Relaxed structures from a DFT study of the C11b MoSi2(110) / 2.8 O atoms per nm² / C11b MoSi2(110) junction

They can include metastable forms and reference structures, such as a clean host or a free molecule. Learned potentials proposed many of the starting structures, and made any amorphous part.

The stack (Mo39O2Si78), relaxed in r2SCAN under constraints:
119
Lattice="9.0348 0 0 4.4962 7.8366 0 0 0 34" pbc="T T F"
Si 1.114 0.645 6.5
Si 5.632 0.645 6.5
Mo 3.383 1.959 6.5
Mo 7.9 1.959 6.5
Si 5.651 3.273 6.5
Si 10.169 3.273 6.5
Si 3.362 4.564 6.5
Si 7.88 4.564 6.5
Mo 5.631 5.877 6.5
Mo 10.148 5.877 6.5
Si 7.899 7.191 6.5
Si 12.417 7.191 6.5
Mo 0 0 8.764
Mo 4.517 0 8.764
Si 2.268 1.314 8.764
Si 6.786 1.314 8.764
Si 4.497 2.604 8.764
Si 9.014 2.604 8.764
Mo 2.248 3.918 8.764
Mo 6.765 3.918 8.764
Si 4.517 5.232 8.764
Si 9.034 5.232 8.764
Si 6.745 6.523 8.764
Si 11.262 6.523 8.764
Si 1.115 0.645 11.012
Mo 3.384 1.954 10.995
Mo 7.897 1.96 11.007
Si 10.156 3.267 11.036
Si 3.372 4.565 11.026
Si 7.88 4.558 11.034
Mo 5.632 5.87 10.991
Mo 10.139 5.882 11.027
Si 7.892 7.189 11.039
Si 5.639 0.655 11.062
Si 5.64 3.256 11.064
Si 12.412 7.196 11.061
Si 2.257 1.35 13.196
Mo 6.758 3.917 13.249
Mo 4.506 7.821 13.217
Si 9.054 2.551 13.33
Mo 11.279 3.929 13.259
Si 4.507 5.22 13.286
Si 9.013 5.193 13.286
Si 6.737 6.507 13.276
Si 11.311 6.542 13.318
Mo 9.019 7.817 13.272
Si 6.763 1.29 13.401
Si 4.463 2.583 13.402
Si 7.325 7.556 15.384
Mo 7.943 2.006 15.524
Si 5.711 3.147 15.532
Si 10.129 3.346 15.523
Si 3.426 4.413 15.532
Si 7.878 4.575 15.531
Mo 5.643 5.774 15.515
Mo 10.158 5.876 15.525
Si 12.458 7.251 15.532
O 8.996 7.641 15.548
O 2.36 1.232 15.82
Si 2.257 1.343 17.551
Si 6.764 1.287 17.659
Si 9.068 2.543 17.736
Si 4.487 2.595 17.715
Si 11.316 6.543 17.736
Si 6.751 6.568 17.728
Mo 6.763 3.921 17.79
Mo 11.28 3.949 17.786
Si 4.52 5.233 17.763
Si 9.011 5.199 17.771
Mo 4.486 7.816 17.84
Mo 9.063 7.792 17.805
Si 1.14 0.655 19.999
Si 5.652 0.657 19.984
Mo 3.398 1.966 20.044
Mo 7.91 1.966 20.036
Si 5.655 3.264 19.988
Si 10.177 3.263 20
Si 3.381 4.564 20.016
Si 7.891 4.563 20.012
Mo 5.65 5.877 20.044
Mo 10.157 5.877 20.03
Si 7.909 7.2 19.984
Si 12.424 7.196 19.993
Mo 0.015 0.003 22.291
Mo 4.534 0 22.296
Si 2.28 1.315 22.268
Si 6.794 1.313 22.264
Si 4.512 2.605 22.252
Si 9.031 2.609 22.26
Mo 2.259 3.924 22.297
Mo 6.777 3.921 22.293
Si 4.526 5.233 22.268
Si 9.042 5.233 22.262
Si 6.766 6.531 22.264
Si 11.281 6.53 22.262
Si 1.127 0.648 24.537
Si 5.644 0.648 24.537
Mo 3.395 1.962 24.537
Mo 7.913 1.962 24.537
Si 5.664 3.276 24.537
Si 10.181 3.276 24.537
Si 3.375 4.566 24.537
Si 7.892 4.566 24.537
Mo 5.644 5.88 24.537
Mo 10.161 5.88 24.537
Si 7.912 7.194 24.537
Si 12.429 7.194 24.537
Mo 0.013 0.003 26.801
Mo 4.53 0.003 26.801
Si 2.281 1.317 26.801
Si 6.799 1.317 26.801
Si 4.51 2.607 26.801
Si 9.027 2.607 26.801
Mo 2.261 3.921 26.801
Mo 6.778 3.921 26.801
Si 4.529 5.235 26.801
Si 9.047 5.235 26.801
Si 6.758 6.526 26.801
Si 11.275 6.526 26.801

The stack (Mo39O2Si78), relaxed in r2SCAN under constraints:
119
Lattice="9.0348 0 0 4.4962 7.8366 0 0 0 34" pbc="T T F"
Si 1.114 0.645 6.5
Si 5.632 0.645 6.5
Mo 3.383 1.959 6.5
Mo 7.9 1.959 6.5
Si 5.651 3.273 6.5
Si 10.169 3.273 6.5
Si 3.362 4.564 6.5
Si 7.88 4.564 6.5
Mo 5.631 5.877 6.5
Mo 10.148 5.877 6.5
Si 7.899 7.191 6.5
Si 12.417 7.191 6.5
Mo 0 0 8.764
Mo 4.517 0 8.764
Si 2.268 1.314 8.764
Si 6.786 1.314 8.764
Si 4.497 2.604 8.764
Si 9.014 2.604 8.764
Mo 2.248 3.918 8.764
Mo 6.765 3.918 8.764
Si 4.517 5.232 8.764
Si 9.034 5.232 8.764
Si 6.745 6.523 8.764
Si 11.262 6.523 8.764
Si 5.638 0.65 11.039
Si 1.123 0.651 11.037
Mo 3.387 1.956 11.005
Mo 7.903 1.96 11.011
Si 5.646 3.27 11.037
Si 10.168 3.271 11.033
Si 3.364 4.562 11.049
Si 7.884 4.565 11.041
Mo 5.63 5.877 11.008
Mo 10.147 5.88 11.004
Si 7.895 7.189 11.04
Si 12.413 7.189 11.033
Si 2.265 1.319 13.318
Si 6.781 1.316 13.309
Si 4.505 2.613 13.317
Si 9.028 2.611 13.302
Mo 2.251 3.922 13.258
Mo 6.762 3.922 13.265
Si 4.508 5.221 13.313
Si 9.029 5.219 13.302
Si 6.744 6.52 13.289
Si 11.269 6.52 13.285
Mo 4.503 7.833 13.258
Mo 9.01 7.833 13.271
Mo 3.42 1.912 15.496
Mo 7.878 1.935 15.462
Mo 5.616 5.877 15.512
Mo 10.133 5.905 15.515
Si 7.864 7.155 15.53
Si 12.407 7.189 15.538
Si 1.108 0.688 15.574
Si 5.673 0.663 15.565
Si 5.617 3.244 15.642
Si 7.921 4.499 15.566
Si 3.34 4.551 15.586
Si 10.145 3.299 15.751
O 10.247 3.188 17.482
Si 6.815 1.37 17.769
O 3.353 1.761 17.754
Mo 6.796 3.962 17.778
Si 4.563 5.103 17.769
Si 8.982 5.302 17.779
Si 11.313 6.37 17.769
Si 6.731 6.531 17.77
Mo 4.496 7.73 17.786
Mo 9.011 7.832 17.777
Si 1.683 1.675 17.916
Si 5.616 3.246 19.9
Si 3.316 4.54 19.899
Si 1.093 0.627 20.025
Si 5.667 0.662 19.983
Mo 3.376 1.937 20.029
Si 7.907 4.507 19.971
Mo 10.132 5.885 20.043
Si 7.865 7.149 20.015
Si 12.395 7.177 20.015
Mo 7.898 1.94 20.084
Si 10.145 3.306 20.105
Mo 5.61 5.873 20.052
Si 6.768 1.316 22.24
Si 4.492 2.611 22.239
Si 4.493 5.213 22.237
Mo 4.495 0.002 22.274
Si 2.248 1.309 22.262
Si 9.003 2.602 22.289
Mo 6.749 3.916 22.294
Mo 11.271 3.911 22.306
Si 9.008 5.224 22.266
Si 6.732 6.514 22.267
Si 11.259 6.521 22.275
Mo 13.52 7.827 22.311
Si 1.102 0.643 24.537
Si 5.619 0.643 24.537
Mo 3.37 1.957 24.537
Mo 7.887 1.957 24.537
Si 5.639 3.27 24.537
Si 10.156 3.27 24.537
Si 3.35 4.561 24.537
Si 7.867 4.561 24.537
Mo 5.618 5.875 24.537
Mo 10.136 5.875 24.537
Si 7.887 7.189 24.537
Si 12.404 7.189 24.537
Si 2.256 1.311 26.801
Si 6.773 1.311 26.801
Si 4.484 2.602 26.801
Si 9.002 2.602 26.801
Mo 6.753 3.916 26.801
Mo 11.27 3.916 26.801
Si 4.504 5.23 26.801
Si 9.021 5.23 26.801
Si 6.732 6.52 26.801
Si 11.25 6.52 26.801
Mo 9.001 7.834 26.801
Mo 13.518 7.834 26.801

The stack (Mo39O2Si78), relaxed in r2SCAN under constraints:
119
Lattice="9.0348 0 0 4.4962 7.8366 0 0 0 34" pbc="T T F"
Si 1.114 0.645 6.5
Si 5.632 0.645 6.5
Mo 3.383 1.959 6.5
Mo 7.9 1.959 6.5
Si 5.651 3.273 6.5
Si 10.169 3.273 6.5
Si 3.362 4.564 6.5
Si 7.88 4.564 6.5
Mo 5.631 5.877 6.5
Mo 10.148 5.877 6.5
Si 7.899 7.191 6.5
Si 12.417 7.191 6.5
Mo 0 0 8.764
Mo 4.517 0 8.764
Si 2.268 1.314 8.764
Si 6.786 1.314 8.764
Si 4.497 2.604 8.764
Si 9.014 2.604 8.764
Mo 2.248 3.918 8.764
Mo 6.765 3.918 8.764
Si 4.517 5.232 8.764
Si 9.034 5.232 8.764
Si 6.745 6.523 8.764
Si 11.262 6.523 8.764
Si 1.115 0.645 11.012
Mo 3.384 1.954 10.995
Mo 7.897 1.96 11.007
Si 10.156 3.267 11.036
Si 3.372 4.565 11.026
Si 7.88 4.558 11.034
Mo 5.632 5.87 10.991
Mo 10.139 5.882 11.027
Si 7.892 7.189 11.039
Si 5.639 0.655 11.062
Si 5.64 3.256 11.064
Si 12.412 7.196 11.061
Si 2.257 1.35 13.195
Mo 6.757 3.917 13.249
Mo 4.506 7.821 13.217
Si 9.054 2.551 13.33
Mo 11.279 3.929 13.259
Si 4.507 5.22 13.287
Si 9.013 5.193 13.286
Si 6.737 6.506 13.276
Si 11.31 6.542 13.318
Mo 9.019 7.817 13.272
Si 6.763 1.29 13.402
Si 4.463 2.583 13.401
Si 7.324 7.558 15.382
Mo 7.943 2.006 15.524
Si 5.71 3.147 15.533
Si 10.13 3.346 15.523
Si 3.426 4.413 15.533
Si 7.878 4.575 15.531
Mo 5.643 5.774 15.515
Mo 10.158 5.876 15.525
Si 12.458 7.251 15.532
O 8.995 7.641 15.548
O 2.359 1.233 15.821
Si 2.257 1.343 17.552
Si 6.764 1.288 17.659
Si 9.068 2.544 17.736
Si 4.487 2.596 17.715
Si 11.316 6.544 17.736
Si 6.751 6.569 17.727
Mo 6.763 3.921 17.79
Mo 11.28 3.95 17.786
Si 4.519 5.234 17.763
Si 9.011 5.199 17.771
Mo 4.486 7.816 17.84
Mo 9.063 7.792 17.806
Si 1.14 0.655 19.999
Si 5.652 0.657 19.984
Mo 3.398 1.966 20.044
Mo 7.909 1.966 20.036
Si 5.655 3.265 19.989
Si 10.176 3.263 20
Si 3.381 4.565 20.016
Si 7.891 4.564 20.012
Mo 5.65 5.877 20.044
Mo 10.157 5.877 20.03
Si 7.909 7.2 19.984
Si 12.424 7.197 19.993
Mo 0.015 0.004 22.291
Mo 4.534 0.001 22.297
Si 2.28 1.315 22.268
Si 6.793 1.314 22.264
Si 4.512 2.606 22.252
Si 9.031 2.609 22.26
Mo 2.259 3.925 22.297
Mo 6.777 3.921 22.293
Si 4.526 5.233 22.268
Si 9.042 5.233 22.262
Si 6.766 6.531 22.264
Si 11.281 6.531 22.262
Si 1.127 0.648 24.537
Si 5.644 0.648 24.537
Mo 3.395 1.962 24.537
Mo 7.913 1.962 24.537
Si 5.664 3.276 24.537
Si 10.181 3.276 24.537
Si 3.375 4.567 24.537
Si 7.892 4.567 24.537
Mo 5.643 5.88 24.537
Mo 10.161 5.88 24.537
Si 7.912 7.194 24.537
Si 12.429 7.194 24.537
Mo 0.013 0.003 26.801
Mo 4.53 0.003 26.801
Si 2.281 1.317 26.801
Si 6.798 1.317 26.801
Si 4.51 2.608 26.801
Si 9.027 2.608 26.801
Mo 2.261 3.921 26.801
Mo 6.778 3.921 26.801
Si 4.529 5.235 26.801
Si 9.047 5.235 26.801
Si 6.758 6.526 26.801
Si 11.275 6.526 26.801

The stack (Mo39O2Si78), relaxed in r2SCAN under constraints:
119
Lattice="9.0348 0 0 4.4962 7.8366 0 0 0 34" pbc="T T F"
Si 1.114 0.645 6.5
Si 5.632 0.645 6.5
Mo 3.383 1.959 6.5
Mo 7.9 1.959 6.5
Si 5.651 3.273 6.5
Si 10.169 3.273 6.5
Si 3.362 4.564 6.5
Si 7.88 4.564 6.5
Mo 5.631 5.877 6.5
Mo 10.148 5.877 6.5
Si 7.899 7.191 6.5
Si 12.417 7.191 6.5
Mo 0 0 8.764
Mo 4.517 0 8.764
Si 2.268 1.314 8.764
Si 6.786 1.314 8.764
Si 4.497 2.604 8.764
Si 9.014 2.604 8.764
Mo 2.248 3.918 8.764
Mo 6.765 3.918 8.764
Si 4.517 5.232 8.764
Si 9.034 5.232 8.764
Si 6.745 6.523 8.764
Si 11.262 6.523 8.764
Si 1.121 0.65 11.017
Mo 3.389 1.956 11.007
Mo 7.91 1.968 10.971
Si 5.657 3.25 11.034
Si 10.152 3.265 11.04
Si 3.361 4.563 11.023
Si 7.883 4.566 11.028
Mo 5.633 5.875 11.012
Mo 10.144 5.885 11.011
Si 12.394 7.207 11.029
Si 5.652 0.657 11.09
Si 7.898 7.191 11.069
Mo 6.75 3.914 13.247
Mo 4.501 7.827 13.207
Mo 4.515 0.01 13.304
Si 2.232 1.302 13.26
Si 4.544 2.583 13.264
Si 8.965 2.574 13.334
Mo 11.267 3.91 13.256
Si 4.488 5.235 13.254
Si 8.999 5.211 13.273
Si 11.273 6.579 13.278
Si 6.775 6.556 13.392
Si 6.803 1.342 13.709
O 4.472 0.017 15.49
Si 1.18 0.565 15.487
O 6.97 1.06 15.488
Mo 3.386 1.923 15.487
Si 10.133 3.263 15.487
Si 5.591 3.387 15.487
Si 3.309 4.589 15.487
Si 7.797 4.732 15.487
Mo 5.518 5.86 15.485
Mo 10.108 5.862 15.487
Si 12.35 7.325 15.488
Si 6.805 1.342 17.268
Si 8.965 2.573 17.64
Si 6.775 6.555 17.581
Mo 4.515 0.009 17.668
Si 2.231 1.302 17.714
Si 4.544 2.584 17.711
Mo 6.75 3.914 17.725
Mo 11.267 3.909 17.718
Si 4.489 5.235 17.718
Si 8.999 5.208 17.701
Si 11.275 6.578 17.697
Mo 4.502 7.826 17.765
Si 5.653 0.657 19.884
Si 5.66 3.252 19.943
Si 10.154 3.265 19.935
Si 7.882 4.564 19.948
Si 7.899 7.191 19.904
Si 12.398 7.207 19.947
Si 1.119 0.648 19.96
Mo 3.389 1.956 19.966
Mo 7.911 1.968 19.999
Si 3.359 4.561 19.953
Mo 5.633 5.874 19.958
Mo 10.144 5.884 19.961
Mo 4.52 0.001 22.219
Si 2.266 1.309 22.208
Si 6.781 1.31 22.201
Si 4.504 2.604 22.202
Si 9.014 2.604 22.191
Mo 2.247 3.918 22.226
Mo 6.762 3.924 22.233
Si 4.514 5.23 22.198
Si 9.029 5.232 22.205
Si 6.752 6.525 22.196
Si 11.265 6.528 22.201
Mo 4.5 7.83 22.233
Si 1.114 0.645 24.473
Si 5.631 0.645 24.473
Mo 3.382 1.958 24.473
Mo 7.9 1.958 24.473
Si 5.651 3.272 24.473
Si 10.168 3.272 24.473
Si 3.362 4.563 24.473
Si 7.879 4.563 24.473
Mo 5.63 5.877 24.473
Mo 10.148 5.877 24.473
Si 7.899 7.191 24.473
Si 12.416 7.191 24.473
Mo 0 -0.001 26.737
Mo 4.517 -0.001 26.737
Si 2.268 1.313 26.737
Si 6.785 1.313 26.737
Si 4.497 2.604 26.737
Si 9.014 2.604 26.737
Mo 2.248 3.918 26.737
Mo 6.765 3.918 26.737
Si 4.516 5.231 26.737
Si 9.033 5.231 26.737
Si 6.745 6.522 26.737
Si 11.262 6.522 26.737

The stack (Mo39O2Si78), relaxed in r2SCAN under constraints:
119
Lattice="9.0348 0 0 4.4962 7.8366 0 0 0 34" pbc="T T F"
Si 1.114 0.645 6.5
Si 5.632 0.645 6.5
Mo 3.383 1.959 6.5
Mo 7.9 1.959 6.5
Si 5.651 3.273 6.5
Si 10.169 3.273 6.5
Si 3.362 4.564 6.5
Si 7.88 4.564 6.5
Mo 5.631 5.877 6.5
Mo 10.148 5.877 6.5
Si 7.899 7.191 6.5
Si 12.417 7.191 6.5
Mo 0 0 8.764
Mo 4.517 0 8.764
Si 2.268 1.314 8.764
Si 6.786 1.314 8.764
Si 4.497 2.604 8.764
Si 9.014 2.604 8.764
Mo 2.248 3.918 8.764
Mo 6.765 3.918 8.764
Si 4.517 5.232 8.764
Si 9.034 5.232 8.764
Si 6.745 6.523 8.764
Si 11.262 6.523 8.764
Si 1.12 0.649 11.037
Si 5.632 0.648 11.034
Mo 3.381 1.963 11.013
Mo 7.897 1.959 11.012
Si 5.643 3.268 11.038
Si 10.166 3.269 11.033
Si 3.369 4.565 11.035
Si 7.878 4.564 11.036
Mo 5.631 5.879 11.011
Mo 10.151 5.874 11.006
Si 7.897 7.193 11.04
Si 12.416 7.192 11.038
Mo 9.034 0.004 13.27
Si 2.266 1.302 13.327
Si 6.772 1.314 13.307
Si 4.508 2.603 13.334
Si 9.019 2.601 13.284
Mo 2.251 3.916 13.28
Mo 6.759 3.916 13.269
Si 4.525 5.23 13.29
Si 9.023 5.233 13.272
Si 6.749 6.535 13.31
Si 11.268 6.532 13.282
Mo 9.01 7.831 13.261
Mo 3.367 1.991 15.526
Mo 7.906 1.984 15.505
Si 10.146 3.269 15.522
Si 3.392 4.6 15.532
Si 7.884 4.581 15.51
Mo 10.166 5.838 15.499
Mo 5.635 5.898 15.52
Si 12.39 7.211 15.536
Si 5.588 0.638 15.643
Si 7.914 7.211 15.589
Si 1.148 0.687 15.671
Si 5.616 3.242 15.678
O 5.617 0.504 17.527
Si 11.093 6.753 17.75
Si 6.881 1.598 17.785
O 3.289 2.174 17.774
Si 9.107 2.603 17.759
Mo 2.362 3.77 17.768
Mo 6.862 4.037 17.773
Si 4.548 5.245 17.768
Si 8.941 5.448 17.762
Si 6.697 6.697 17.766
Mo 13.453 7.829 17.772
Si 5.598 3.277 19.838
Si 1.146 0.698 19.87
Si 7.931 7.247 19.906
Mo 3.371 2 20.019
Mo 7.876 1.988 20.027
Si 10.138 3.293 20.011
Si 3.381 4.62 20.004
Si 7.875 4.606 20.027
Mo 5.628 5.915 20.025
Mo 10.154 5.887 20.026
Si 12.394 7.215 19.99
Si 5.599 0.677 20.124
Si 2.256 1.326 22.219
Si 4.501 2.636 22.22
Si 4.52 5.253 22.248
Si 6.746 6.561 22.225
Mo 4.51 0.02 22.296
Mo 9.028 0.029 22.277
Si 6.777 1.346 22.268
Si 9.016 2.624 22.258
Mo 6.758 3.941 22.279
Mo 11.279 3.944 22.256
Si 9.015 5.257 22.265
Si 11.269 6.554 22.267
Si 1.108 0.67 24.521
Si 5.625 0.67 24.521
Mo 3.376 1.984 24.521
Mo 7.894 1.984 24.521
Si 5.645 3.298 24.521
Si 10.162 3.298 24.521
Si 3.356 4.589 24.521
Si 7.873 4.589 24.521
Mo 5.624 5.902 24.521
Mo 10.142 5.902 24.521
Si 7.893 7.216 24.521
Si 12.41 7.216 24.521
Mo 4.511 0.025 26.785
Mo 9.028 0.025 26.785
Si 2.262 1.339 26.785
Si 6.779 1.339 26.785
Si 4.49 2.629 26.785
Si 9.008 2.629 26.785
Mo 6.759 3.943 26.785
Mo 11.276 3.943 26.785
Si 4.51 5.257 26.785
Si 9.027 5.257 26.785
Si 6.739 6.548 26.785
Si 11.256 6.548 26.785

The stack (Mo39O2Si78), relaxed in r2SCAN under constraints:
119
Lattice="9.0348 0 0 4.4962 7.8366 0 0 0 34" pbc="T T F"
Si 1.114 0.645 6.5
Si 5.632 0.645 6.5
Mo 3.383 1.959 6.5
Mo 7.9 1.959 6.5
Si 5.651 3.273 6.5
Si 10.169 3.273 6.5
Si 3.362 4.564 6.5
Si 7.88 4.564 6.5
Mo 5.631 5.877 6.5
Mo 10.148 5.877 6.5
Si 7.899 7.191 6.5
Si 12.417 7.191 6.5
Mo 0 0 8.764
Mo 4.517 0 8.764
Si 2.268 1.314 8.764
Si 6.786 1.314 8.764
Si 4.497 2.604 8.764
Si 9.014 2.604 8.764
Mo 2.248 3.918 8.764
Mo 6.765 3.918 8.764
Si 4.517 5.232 8.764
Si 9.034 5.232 8.764
Si 6.745 6.523 8.764
Si 11.262 6.523 8.764
Si 1.122 0.65 11.035
Si 5.636 0.646 11.035
Mo 3.38 1.956 11
Mo 7.903 1.958 11.004
Si 5.649 3.273 11.048
Si 10.159 3.271 11.049
Si 3.367 4.566 11.036
Si 7.888 4.569 11.045
Mo 5.63 5.88 11.003
Mo 10.146 5.876 11.009
Si 7.891 7.18 11.044
Si 12.414 7.191 11.034
Mo 6.736 3.903 13.236
Mo 9.035 0.003 13.256
Si 2.266 1.311 13.31
Si 6.777 1.318 13.295
Si 4.506 2.6 13.284
Si 8.997 2.636 13.329
Mo 11.281 3.919 13.254
Si 4.505 5.228 13.294
Si 6.762 6.492 13.324
Si 11.269 6.523 13.271
Mo 9.012 7.829 13.253
Si 8.999 5.206 13.398
Si 5.603 0.658 15.518
Mo 7.943 1.914 15.52
Mo 3.374 1.956 15.479
Si 10.076 3.373 15.536
Mo 10.237 5.929 15.507
Mo 5.566 5.951 15.516
Si 12.418 7.213 15.533
Si 1.14 0.684 15.55
Si 5.649 3.369 15.566
Si 3.406 4.521 15.592
Si 7.913 7.079 15.56
O 6.5 2.895 16.973
Si 9.275 5.363 17.697
Mo 4.572 0 17.797
Mo 9.041 0.041 17.818
Si 2.411 1.36 17.781
Si 6.717 1.425 17.84
Si 9.208 2.491 17.79
Mo 11.272 3.977 17.812
Si 4.544 5.303 17.781
Si 6.771 6.384 17.764
Si 11.344 6.61 17.785
O 7.724 4.802 17.993
Si 7.797 4.578 19.828
Si 1.138 0.693 20.027
Si 5.601 0.746 19.999
Si 10.138 3.352 20.045
Si 3.399 4.565 19.989
Si 7.893 7.197 20.007
Si 12.396 7.236 20.044
Mo 3.374 1.994 20.106
Mo 7.898 2.007 20.068
Si 5.657 3.328 20.11
Mo 5.598 5.927 20.096
Mo 10.156 5.929 20.069
Mo 4.509 0.039 22.327
Mo 9.021 0.051 22.318
Si 2.261 1.362 22.278
Si 6.767 1.358 22.292
Si 4.49 2.653 22.315
Si 9.007 2.665 22.299
Mo 11.267 3.968 22.331
Si 4.493 5.272 22.3
Si 9.01 5.276 22.267
Si 6.748 6.569 22.296
Si 11.254 6.57 22.292
Mo 6.747 3.96 22.351
Si 1.105 0.695 24.569
Si 5.622 0.695 24.569
Mo 3.373 2.008 24.569
Mo 7.89 2.008 24.569
Si 5.642 3.322 24.569
Si 10.159 3.322 24.569
Si 3.353 4.613 24.569
Si 7.87 4.613 24.569
Mo 5.621 5.927 24.569
Mo 10.139 5.927 24.569
Si 7.89 7.24 24.569
Si 12.407 7.24 24.569
Mo 4.508 0.049 26.833
Mo 9.025 0.049 26.833
Si 2.259 1.363 26.833
Si 6.776 1.363 26.833
Si 4.487 2.654 26.833
Si 9.005 2.654 26.833
Mo 6.756 3.968 26.833
Mo 11.273 3.968 26.833
Si 4.507 5.281 26.833
Si 9.024 5.281 26.833
Si 6.735 6.572 26.833
Si 11.253 6.572 26.833

The stack (Mo39O2Si78), relaxed in r2SCAN under constraints:
119
Lattice="9.0348 0 0 4.4962 7.8366 0 0 0 34" pbc="T T F"
Si 1.114 0.645 6.5
Si 5.632 0.645 6.5
Mo 3.383 1.959 6.5
Mo 7.9 1.959 6.5
Si 5.651 3.273 6.5
Si 10.169 3.273 6.5
Si 3.362 4.564 6.5
Si 7.88 4.564 6.5
Mo 5.631 5.877 6.5
Mo 10.148 5.877 6.5
Si 7.899 7.191 6.5
Si 12.417 7.191 6.5
Mo 0 0 8.764
Mo 4.517 0 8.764
Si 2.268 1.314 8.764
Si 6.786 1.314 8.764
Si 4.497 2.604 8.764
Si 9.014 2.604 8.764
Mo 2.248 3.918 8.764
Mo 6.765 3.918 8.764
Si 4.517 5.232 8.764
Si 9.034 5.232 8.764
Si 6.745 6.523 8.764
Si 11.262 6.523 8.764
Si 5.632 0.648 11.042
Si 1.12 0.651 11.04
Mo 3.38 1.96 11.009
Mo 7.899 1.959 11.011
Si 5.646 3.268 11.035
Si 10.162 3.268 11.04
Si 3.366 4.564 11.035
Si 7.884 4.566 11.034
Mo 5.633 5.879 11.01
Mo 10.149 5.876 11.007
Si 7.896 7.193 11.038
Si 12.415 7.192 11.036
Mo 0.008 0.002 13.267
Mo 4.523 0.006 13.269
Si 2.26 1.31 13.328
Si 6.774 1.311 13.308
Si 4.502 2.6 13.312
Si 9.009 2.6 13.314
Mo 2.25 3.918 13.273
Mo 6.761 3.925 13.259
Si 4.511 5.233 13.281
Si 9.024 5.231 13.286
Si 6.755 6.536 13.304
Si 11.269 6.537 13.284
Mo 3.36 1.996 15.516
Mo 7.896 1.971 15.488
Si 3.385 4.585 15.518
Mo 10.172 5.846 15.494
Mo 5.618 5.873 15.484
Si 12.384 7.23 15.548
Si 5.64 3.277 15.569
Si 10.119 3.252 15.577
Si 7.881 4.59 15.557
Si 7.918 7.207 15.637
Si 5.654 0.621 15.655
Si 1.156 0.655 15.65
O 8.014 7.118 17.513
Si 8.939 5.471 17.75
Si 5.191 1.986 17.759
O 3.467 2.146 17.776
Si 8.961 2.541 17.772
Mo 2.251 3.89 17.772
Mo 6.734 3.978 17.776
Si 4.459 5.134 17.76
Si 11.281 6.432 17.765
Si 6.441 6.553 17.786
Mo 13.408 7.794 17.773
Si 5.612 0.64 19.845
Si 1.128 0.701 19.865
Mo 3.346 2.006 20.041
Si 5.628 3.292 19.977
Si 10.103 3.277 19.967
Si 3.368 4.61 20.021
Si 7.872 4.602 19.972
Mo 5.631 5.909 20.05
Mo 10.129 5.89 20.031
Si 12.359 7.263 19.99
Mo 7.878 1.995 20.066
Si 7.878 7.23 20.149
Si 2.228 1.342 22.23
Si 6.75 1.337 22.238
Si 4.482 2.63 22.238
Si 8.988 2.626 22.232
Mo 4.5 0.031 22.302
Mo 9.017 0.025 22.286
Mo 11.26 3.948 22.269
Mo 6.738 3.951 22.295
Si 4.487 5.258 22.264
Si 9.001 5.251 22.267
Si 6.72 6.556 22.282
Si 11.247 6.566 22.257
Si 1.091 0.674 24.528
Si 5.608 0.674 24.528
Mo 3.359 1.988 24.528
Mo 7.877 1.988 24.528
Si 5.628 3.302 24.528
Si 10.145 3.302 24.528
Si 3.339 4.592 24.528
Si 7.856 4.592 24.528
Mo 5.607 5.906 24.528
Mo 10.125 5.906 24.528
Si 7.876 7.22 24.528
Si 12.393 7.22 24.528
Mo 4.494 0.029 26.792
Mo 9.011 0.029 26.792
Si 2.245 1.342 26.792
Si 6.762 1.342 26.792
Si 4.473 2.633 26.792
Si 8.991 2.633 26.792
Mo 6.742 3.947 26.792
Mo 11.259 3.947 26.792
Si 4.493 5.261 26.792
Si 9.01 5.261 26.792
Si 6.722 6.551 26.792
Si 11.239 6.551 26.792
